Relaxed crystal structures

NpIr2Ge2 (P4/nmm), relaxed in r2SCAN:
{"group": "P4/nmm", "origin": 2, "cell": {"a": 4.232, "c": 10.097}, "sites": [["Np", "2c", 0.25, 0.25, 0.745], ["Ir", "2a", 0.75, 0.25, 0], ["Ir", "2c", 0.25, 0.25, 0.3715], ["Ge", "2b", 0.75, 0.25, 0.5], ["Ge", "2c", 0.25, 0.25, 0.1312]]}

NpIr2Sn2 (P4/nmm), relaxed in r2SCAN:
{"group": "P4/nmm", "origin": 2, "cell": {"a": 4.427, "c": 10.885}, "sites": [["Np", "2c", 0.25, 0.25, 0.7512], ["Ir", "2a", 0.75, 0.25, 0], ["Ir", "2c", 0.25, 0.25, 0.3655], ["Sn", "2b", 0.75, 0.25, 0.5], ["Sn", "2c", 0.25, 0.25, 0.1305]]}

NpIr2Ge2 (I4/mmm), relaxed in r2SCAN:
{"group": "I4/mmm", "cell": {"a": 4.154, "c": 10.443}, "sites": [["Np", "2a", 0, 0, 0], ["Ir", "4d", 0, 0.5, 0.25], ["Ge", "4e", 0, 0, 0.377]]}

NpIr2Ge2 (P21/m), relaxed in r2SCAN:
{"group": "P2_1/m", "cell": {"a": 4.252, "b": 4.211, "c": 10.098, "beta": 89.38}, "sites": [["Np", "2e", 0.2548, 0.25, 0.745], ["Ir", "2e", 0.7489, 0.25, 0.0008], ["Ir", "2e", 0.2539, 0.25, 0.3714], ["Ge", "2e", 0.751, 0.25, 0.4987], ["Ge", "2e", 0.2456, 0.25, 0.1313]]}

NpIr2Ge2 (C2/m), relaxed in r2SCAN:
{"group": "C2/m", "cell": {"a": 7.975, "b": 3.875, "c": 6.456, "beta": 103.83}, "sites": [["Np", "2a", 0, 0, 0], ["Ir", "4i", 0.3193, 0, 0.6918], ["Ge", "4i", 0.3708, 0, 0.3214]]}

LaIr2Ge2 (C2/m), no spin, relaxed in r2SCAN:
{"group": "C2/m", "cell": {"a": 7.622, "b": 4.081, "c": 6.756, "beta": 100.48}, "sites": [["La", "2a", 0, 0, 0], ["Ir", "4i", 0.3011, 0, 0.6716], ["Ge", "4i", 0.3729, 0, 0.3248]]}
